Relaxed structures from a DFT study of Ti on Hf's site in a stack of amorphous HfO2 between TiN(001) electrodes

They can include metastable forms and reference structures, such as a clean host or a free molecule. Learned potentials proposed many of the starting structures, and made any amorphous part.

A periodic cell (Hf52N65O106Ti66), relaxed in r2SCAN:
289
Lattice="10.79 0 0 0 10.79 0 -0.3902 -0.1193 27.2244" pbc="T T T"
Ti 5.697 5.709 0.034
N 1.149 6.926 0.041
N 9.426 8.634 0.004
N 0.32 0.301 0.067
Ti 2.404 0.705 0.054
N 4.479 1.146 0.054
Ti 6.535 1.662 0.08
N 8.628 1.976 0.074
Ti 10.692 2.298 0.093
Ti 8.162 4.055 0.066
Ti 1.617 4.911 0.056
N 7.771 6.137 0.059
Ti 9.85 6.541 0.088
Ti 3.24 7.327 0.057
Ti 7.317 8.128 0.069
Ti 0.751 9.026 0.106
Ti 4.87 9.865 0.083
Ti 9.071 10.762 0.118
N 2.399 0.721 2.139
Ti 4.473 1.137 2.13
N 6.54 1.565 2.143
N 10.7 2.38 2.131
Ti 1.999 2.786 2.118
N 4.054 3.216 2.094
Ti 6.118 3.627 2.113
N 8.198 4.05 2.136
Ti 10.291 4.469 2.093
N 1.57 4.864 2.119
Ti 3.619 5.293 2.097
N 5.706 5.705 2.102
Ti 7.781 6.127 2.15
N 3.226 7.359 2.122
Ti 5.31 7.783 2.14
N 7.368 8.2 2.131
Ti 9.441 8.598 2.089
Ti 2.815 9.435 2.066
N 4.879 9.857 2.148
Ti 6.942 10.29 2.083
Ti 0.323 0.313 2.17
Ti 8.617 1.977 2.161
N 9.86 6.533 2.15
Ti 1.149 6.934 2.152
N 0.737 9.02 2.163
N 9.035 10.693 2.157
Ti 6.54 1.542 4.247
Ti 10.69 2.381 4.23
N 1.978 2.796 4.238
Ti 4.047 3.215 4.202
N 6.121 3.629 4.228
Ti 8.203 4.042 4.239
N 10.28 4.457 4.232
Ti 1.574 4.867 4.226
N 3.635 5.282 4.24
Ti 5.698 5.704 4.237
N 7.789 6.12 4.246
N 1.149 6.947 4.24
Ti 3.219 7.375 4.24
N 5.301 7.781 4.23
N 2.811 9.442 4.248
N 6.956 10.271 4.248
N 0.32 0.311 4.28
Ti 2.398 0.711 4.258
N 4.464 1.143 4.272
N 8.615 1.966 4.261
Ti 9.866 6.537 4.265
Ti 7.383 8.21 4.253
N 9.449 8.611 4.255
Ti 0.734 9.035 4.259
Ti 4.88 9.853 4.252
Ti 9.03 10.68 4.285
Ti 6.12 3.611 6.334
N 8.201 4.033 6.347
Ti 10.294 4.451 6.348
N 5.714 5.697 6.319
Ti 1.136 6.95 6.324
N 3.226 7.359 6.331
Ti 5.316 7.784 6.317
Ti 0.311 0.329 6.39
N 2.378 0.738 6.382
Ti 4.449 1.168 6.446
N 6.54 1.544 6.368
Ti 8.607 1.969 6.363
N 10.683 2.384 6.393
Ti 1.958 2.792 6.356
N 4.042 3.212 6.352
N 1.562 4.871 6.38
Ti 3.645 5.259 6.391
Ti 7.792 6.108 6.356
N 9.87 6.527 6.367
N 7.387 8.194 6.355
Ti 9.469 8.607 6.399
N 0.733 9.033 6.365
Ti 2.803 9.451 6.428
N 4.883 9.861 6.366
Ti 6.957 10.26 6.398
N 9.03 10.682 6.402
Ti 3.23 7.34 8.319
N 6.121 3.617 8.386
Ti 8.202 3.966 8.405
N 10.281 4.454 8.446
Ti 5.711 5.718 8.372
Ti 9.952 6.496 8.439
N 1.162 6.962 8.429
N 5.309 7.781 8.415
Ti 7.386 8.213 8.413
Ti 0.714 8.995 8.414
Ti 4.936 9.799 8.421
Ti 2.351 0.787 8.477
N 4.444 1.147 8.55
Ti 6.518 1.543 8.468
N 8.575 1.951 8.513
Ti -0.119 2.442 8.548
N 1.947 2.816 8.465
Ti 4.051 3.237 8.478
Ti 1.518 4.872 8.513
N 3.639 5.315 8.536
N 7.803 6.096 8.487
N 2.824 9.415 8.544
Ti 9.009 10.699 8.482
N 0.31 0.331 8.566
N 9.488 8.599 8.566
N 6.955 10.233 8.588
O 5.729 5.729 10.42
O 10.364 2.288 10.509
O 8.171 4.028 10.455
O 7.619 8.136 10.483
O 0.755 9.221 10.519
O 2.434 0.581 10.613
O 6.492 1.312 10.57
Ti 4.411 1.42 10.583
O 4.068 3.271 10.613
O 1.671 5.163 10.572
Hf 7.686 5.965 10.635
O 9.824 6.479 10.592
O 4.782 10.073 10.617
Hf 3.768 5.284 10.727
Hf 2.855 9.262 10.67
O 8.992 10.643 10.688
O 3.422 7.361 11.09
Hf 0.305 0.578 11.192
Hf 9.714 8.493 11.163
Hf 6.745 9.904 11.246
Hf 8.274 2.2 11.269
Hf 0.544 5.575 12.171
O 5.698 8.48 12.527
O 8.331 9.005 12.634
O 4.174 1.623 12.709
O 7.637 6.122 12.684
O 1.273 1.363 12.784
O 9.582 1.562 12.813
O 7.217 3.041 12.772
O 4.227 5.392 12.798
O 10.509 7.407 12.764
O 2.644 9.252 12.81
O -0.109 9.916 12.782
O 6.999 0.279 12.928
O 1.878 3.989 13.037
O 10.004 4.324 12.973
Hf 3.977 7.464 13.249
O 1.881 6.59 13.516
Hf 3.796 3.543 13.64
Hf 2.829 0.436 13.663
Hf 7.183 7.785 13.8
Hf 8.969 10.648 13.795
Hf 0.393 2.846 13.943
Hf 7.783 4.489 13.886
Hf 0.845 8.462 14.126
Hf 6.107 0.736 14.748
O 5.469 7.162 14.668
O 4.439 10.299 14.714
O 2.474 2.175 14.798
O 7.375 9.407 15.005
O 5.018 2.356 15.109
O 6.268 4.703 15.119
O 1.765 10.152 15.149
O 8.057 1.172 15.167
O 2.945 7.89 15.157
O 9.944 9.58 15.306
O 8.962 3.873 15.384
O 0.589 4.624 15.43
O 8.179 6.553 15.357
O -0.069 1.552 15.496
O 3.444 4.504 15.453
Hf 2.062 5.965 15.592
O 0.303 7.16 15.781
Hf 9.761 5.521 16.399
Hf 6.213 6.219 16.39
Hf 3.752 9.421 16.426
Hf 9.043 2.291 16.647
Hf 3.546 2.619 16.578
Hf 0.429 10.636 16.627
O 6.212 -0.016 16.724
Hf 8.019 9.637 16.924
O 3.275 0.673 17.066
O 4.793 7.775 17.108
O 9.348 0.417 17.406
O 7.376 2.424 17.676
O 10.208 3.636 17.703
O 7.683 5.276 17.706
O 2.108 6.365 17.669
O 1.984 9.295 17.704
O 5.02 5.211 17.808
O 7.26 7.883 17.84
O 4.948 2.521 18.014
O 2.38 3.591 17.983
O 10.143 9.101 17.979
O 1.017 1.09 18.133
O 10.061 6.412 18.269
Hf 0.806 7.744 18.517
O 4.495 9.892 18.473
Hf 5.957 0.831 18.663
Hf 6.4 3.859 18.678
O 7.574 10.419 18.845
Hf 3.29 5.226 18.942
Hf 2.679 0.112 19.048
Hf 5.383 8.105 19.042
Hf 0.687 2.884 19.119
Hf 8.315 6.528 19.399
Hf 9.534 10.388 19.574
O 9.744 1.604 19.796
O 3.799 7.051 19.928
O 6.827 2.126 20.073
O 6.385 6.646 20.088
O 0.712 10.04 20.109
O 4.437 1.017 20.191
O 4.697 4.219 20.226
O 7.614 4.552 20.242
O 8.659 8.491 20.185
O 1.959 1.637 20.425
O 2.066 4.364 20.402
O 1.154 7.091 20.388
O 10.339 3.832 20.546
O 5.962 9.35 20.604
O 3.063 9.647 20.758
Hf 8.535 2.811 20.865
O 9.363 6.26 21.197
Hf 3.44 2.845 21.48
Hf 0.443 5.367 21.499
Hf 5.759 5.373 21.67
Hf 1.511 -0.017 21.834
Hf 2.793 7.641 21.761
Hf 7.662 9.071 21.835
Hf 4.722 10.445 21.804
O 9.067 10.625 21.794
O 3.3 0.961 22.558
O 6.659 7.243 22.642
O 4.981 3.501 22.697
O 4.176 6.17 22.66
O 8.425 2.375 22.778
O 1.723 6.234 22.823
O 4.276 8.67 22.777
O 1.715 9.116 22.923
O 2.225 3.542 22.952
O 7.09 4.785 23.017
O 6.441 10.38 22.959
O 0.544 1.208 23.055
O 10.081 4.812 23.119
Hf 8.549 6.204 23.065
O 8.994 8.211 23.11
Hf 9.434 0.986 23.587
Hf 2.957 5.229 24.297
Hf 5.173 7.552 24.295
Hf 5.934 3.593 24.596
Hf 1.726 2.381 24.664
O 5.124 5.55 24.991
O 3.085 7.252 24.988
Hf 2.325 9.271 24.969
O 8.564 10.519 24.961
O 6.114 1.614 25.081
O 10.355 2.301 25.064
O 3.614 3.303 25.103
Hf 9.843 4.313 25.105
O 9.251 6.388 25.061
O 6.939 8.276 25.124
Hf 9.206 8.472 25.124
O 4.545 9.535 25.132
Hf 6.394 10.446 25.067
O 2.128 0.5 25.174
O 7.857 3.887 25.249
O 1.198 4.555 25.155
O 0.34 8.926 25.222
N 1.605 2.633 27.079
N 5.728 3.553 27.081
N 2.43 9.289 27.14
Ti 3.674 3.09 27.219
N 9.899 4.329 27.212
N 3.242 5.177 27.186
N 4.916 7.649 27.21
N 6.564 10.205 27.186

A periodic cell (Hf52N65O106Ti66), relaxed in r2SCAN:
289
Lattice="10.79 0 0 0 10.79 0 -0.3902 -0.1193 27.2244" pbc="T T T"
Ti 2.436 0.687 0.048
Ti 5.732 5.684 0.028
N 1.183 6.903 0.038
N 9.46 8.612 -0.001
N 0.353 0.279 0.061
N 4.512 1.124 0.052
Ti 6.559 1.643 0.07
N 8.658 1.956 0.066
Ti 10.727 2.278 0.082
Ti 8.195 4.032 0.056
Ti 1.651 4.882 0.055
N 7.803 6.114 0.054
Ti 9.882 6.525 0.091
Ti 3.271 7.299 0.052
Ti 7.345 8.104 0.061
Ti 0.79 9 0.101
Ti 4.898 9.844 0.074
Ti 9.108 10.741 0.115
N 2.436 0.694 2.122
Ti 4.509 1.113 2.146
N 6.581 1.537 2.128
N 10.741 2.352 2.124
Ti 2.035 2.763 2.072
N 4.092 3.19 2.096
Ti 6.154 3.6 2.094
N 8.237 4.022 2.13
Ti 10.329 4.438 2.1
N 1.61 4.835 2.119
Ti 3.66 5.261 2.102
N 5.744 5.675 2.1
Ti 7.821 6.098 2.142
N 9.899 6.503 2.148
Ti 1.188 6.899 2.142
N 3.264 7.328 2.118
Ti 5.345 7.746 2.135
N 7.406 8.169 2.122
Ti 9.48 8.572 2.087
Ti 2.855 9.404 2.057
N 4.917 9.825 2.132
Ti 6.978 10.258 2.071
N 9.074 10.664 2.145
Ti 0.365 0.288 2.171
Ti 8.662 1.947 2.15
N 0.775 8.99 2.155
Ti 2.438 0.686 4.225
N 4.512 1.105 4.23
Ti 6.591 1.513 4.231
N 8.666 1.932 4.244
Ti -0.037 2.354 4.223
Ti 4.088 3.185 4.226
N 6.17 3.592 4.22
Ti 8.243 4.007 4.237
N 10.327 4.422 4.226
Ti 1.623 4.831 4.224
N 3.682 5.251 4.238
Ti 5.746 5.661 4.231
N 7.833 6.08 4.245
N 1.195 6.91 4.24
Ti 3.262 7.33 4.234
N 5.344 7.741 4.226
Ti 7.427 8.165 4.243
N 9.493 8.573 4.247
N 2.853 9.405 4.241
Ti 4.925 9.813 4.237
N 7.002 10.233 4.232
N 0.366 0.273 4.265
N 2.027 2.763 4.25
Ti 9.912 6.5 4.258
Ti 0.781 8.991 4.253
Ti 9.073 10.642 4.258
Ti 4.516 1.085 6.309
Ti 8.678 1.916 6.338
N 4.107 3.167 6.349
Ti 6.194 3.568 6.328
Ti 10.335 4.413 6.338
N 5.764 5.654 6.324
Ti 1.189 6.912 6.333
N 3.272 7.329 6.341
Ti 5.359 7.739 6.317
N 4.936 9.809 6.343
Ti 0.365 0.28 6.356
N 2.44 0.684 6.358
N 6.598 1.497 6.358
N -0.052 2.343 6.358
N 8.258 3.989 6.353
N 1.615 4.836 6.363
Ti 3.697 5.255 6.397
Ti 7.833 6.072 6.364
N 9.916 6.488 6.362
N 7.433 8.149 6.35
Ti 9.509 8.566 6.387
N 0.78 8.988 6.365
Ti 2.853 9.41 6.415
Ti 7.008 10.211 6.373
N 9.083 10.634 6.38
Ti 2.024 2.748 6.456
N 4.525 1.104 8.417
Ti 4.197 3.118 8.351
N 6.186 3.545 8.412
Ti 8.259 3.888 8.42
N 10.334 4.409 8.426
Ti 5.753 5.66 8.38
Ti 9.985 6.444 8.43
Ti 3.286 7.308 8.364
N 5.358 7.724 8.4
Ti 7.421 8.157 8.413
Ti 0.752 8.948 8.42
Ti 4.964 9.821 8.416
N 0.358 0.285 8.506
Ti 2.461 0.701 8.46
Ti 6.579 1.473 8.482
N 8.681 1.902 8.462
Ti -0.057 2.388 8.473
N 2.069 2.788 8.548
Ti 1.571 4.902 8.467
N 7.848 6.036 8.507
N 1.208 6.921 8.457
N 9.525 8.545 8.543
N 2.862 9.385 8.534
Ti 9.076 10.666 8.464
N 3.705 5.238 8.582
N 7.014 10.171 8.56
O 5.778 5.642 10.449
O 6.695 1.217 10.468
O 0.139 2.38 10.479
Ti 2.06 2.749 10.521
O 8.183 3.938 10.543
O 7.636 8.095 10.481
O 0.758 9.196 10.539
O 4.851 9.887 10.481
O 2.282 0.657 10.568
O 1.657 4.891 10.578
O 9.868 6.431 10.603
O 9.102 10.529 10.596
Hf 7.743 5.908 10.653
Hf 2.916 9.37 10.679
Hf 3.835 5.379 10.8
O 3.312 7.373 10.989
Hf 6.744 9.96 11.132
Hf 0.204 0.486 11.205
Hf 9.698 8.471 11.155
O 3.732 3.395 11.331
Hf 7.87 2.27 11.627
Hf 0.51 5.593 12.177
O 5.654 8.543 12.543
O 8.311 9.097 12.608
O 1.285 1.458 12.721
O 9.52 1.592 12.691
O 7.584 6.179 12.692
O 7.039 0.437 12.822
O 10.446 7.425 12.787
O 2.647 9.289 12.802
O 4.233 5.546 12.863
O -0.108 9.966 12.851
O 6.812 3.21 12.975
O 9.988 4.363 12.966
O 4.346 1.491 13.099
O 1.815 4.047 13.06
Hf 3.954 7.55 13.327
O 1.832 6.637 13.526
Hf 3.809 3.531 13.55
Hf 2.775 0.453 13.698
Hf 7.141 7.886 13.764
Hf 8.928 10.71 13.834
Hf 0.364 2.909 13.954
Hf 7.601 4.666 14.047
Hf 0.789 8.471 14.155
Hf 5.932 0.856 14.594
O 5.455 7.298 14.73
O 2.418 2.226 14.802
O 4.388 10.284 14.758
O 7.328 9.523 14.947
O 7.931 1.274 15.101
O 5.016 2.492 15.25
O 2.893 7.922 15.19
O 1.715 10.172 15.184
O 6.142 4.818 15.267
O 8.12 6.576 15.331
O 9.871 9.596 15.324
O -0.19 1.538 15.417
O 8.893 3.945 15.368
O 3.38 4.555 15.412
O 0.537 4.642 15.452
Hf 2.025 5.986 15.601
O 0.233 7.181 15.772
Hf 9.723 5.564 16.418
Hf 6.159 6.385 16.474
Hf 3.7 9.483 16.467
Hf 8.936 2.326 16.597
Hf 3.493 2.707 16.563
Hf 0.346 10.651 16.634
O 6.131 0.065 16.701
Hf 7.88 9.745 16.908
O 3.248 0.743 17.097
O 4.712 7.841 17.163
O 9.258 0.47 17.386
O 7.289 2.496 17.643
O 10.124 3.656 17.678
O 7.646 5.358 17.729
O 2.053 6.433 17.683
O 1.933 9.353 17.731
O 7.187 7.96 17.817
O 4.971 5.317 17.85
O 2.296 3.679 17.974
O 10.113 9.169 17.991
O 0.948 1.135 18.108
O 4.851 2.625 18.075
O 10.025 6.471 18.284
O 4.453 9.962 18.508
Hf 5.878 0.916 18.635
Hf 0.765 7.809 18.558
Hf 6.344 3.93 18.674
O 7.491 10.49 18.857
Hf 2.624 0.17 19.05
Hf 3.231 5.28 18.952
Hf 0.625 2.927 19.092
Hf 5.317 8.166 19.096
Hf 8.281 6.569 19.421
Hf 9.468 10.428 19.567
O 9.691 1.639 19.806
O 6.788 2.201 20.049
O 3.745 7.105 19.953
O 6.349 6.708 20.1
O 0.662 10.068 20.106
O 4.41 1.077 20.236
O 4.652 4.282 20.241
O 8.61 8.534 20.177
O 7.557 4.614 20.256
O 1.912 1.676 20.412
O 2.03 4.394 20.417
O 1.115 7.125 20.418
O 10.287 3.889 20.511
O 5.921 9.375 20.648
O 3.03 9.692 20.772
Hf 8.489 2.861 20.86
O 9.333 6.292 21.21
Hf 3.423 2.868 21.458
Hf 0.422 5.391 21.499
Hf 5.747 5.394 21.672
Hf 1.47 -0.005 21.829
Hf 2.763 7.664 21.786
Hf 4.685 10.484 21.833
O 9.045 10.635 21.807
Hf 7.636 9.089 21.855
O 3.249 0.991 22.576
O 4.968 3.522 22.69
O 4.167 6.2 22.668
O 6.642 7.256 22.656
O 8.391 2.387 22.765
O 1.71 6.239 22.832
O 4.226 8.706 22.82
O 1.668 9.131 22.924
O 2.223 3.555 22.952
O 7.081 4.792 23.019
O 6.422 10.396 22.972
O 0.52 1.231 23.05
O 10.064 4.811 23.109
Hf 8.534 6.211 23.081
O 8.982 8.219 23.113
Hf 9.413 1.008 23.58
Hf 2.972 5.214 24.281
Hf 5.175 7.55 24.306
Hf 1.745 2.364 24.646
Hf 5.951 3.587 24.584
O 5.136 5.541 24.987
O 3.094 7.237 24.996
Hf 2.35 9.261 24.953
O 8.585 10.513 24.957
O 6.138 1.606 25.071
O 10.367 2.3 25.064
O 3.633 3.288 25.093
Hf 9.869 4.311 25.099
O 9.276 6.387 25.06
O 6.958 8.262 25.125
Hf 9.235 8.472 25.12
O 4.567 9.527 25.149
Hf 6.417 10.436 25.077
O 2.142 0.483 25.166
O 7.882 3.883 25.239
O 1.217 4.545 25.154
O 0.37 8.899 25.228
N 1.636 2.613 27.067
N 5.758 3.534 27.071
N 2.461 9.267 27.129
Ti 3.701 3.069 27.204
N 9.931 4.311 27.209
N 3.272 5.151 27.19
N 4.948 7.625 27.2
N 6.598 10.182 27.187
